Relaxed structures from a DFT study of gaseous Sn(O)H; name: hydridooxotin

They can include metastable forms and fragments. An ion may have rearranged or come apart. Learned potentials proposed many of the starting structures.

The neutral form of Sn(O)H (1 H, 1 O and 1 Sn atoms, doublet), relaxed in ωB97X-D3(BJ):
3
pbc="F F F"
Sn 0.409 0.707 0.273
O -1.335 -0.102 0.518
H 0.926 -0.605 -0.791

The anion of Sn(O)H (1 H, 1 O and 1 Sn atoms, charge -1, singlet), relaxed in ωB97X-D3(BJ):
3
pbc="F F F"
Sn 0.337 0.644 0.288
O -1.392 -0.019 0.584
H 1.055 -0.625 -0.871
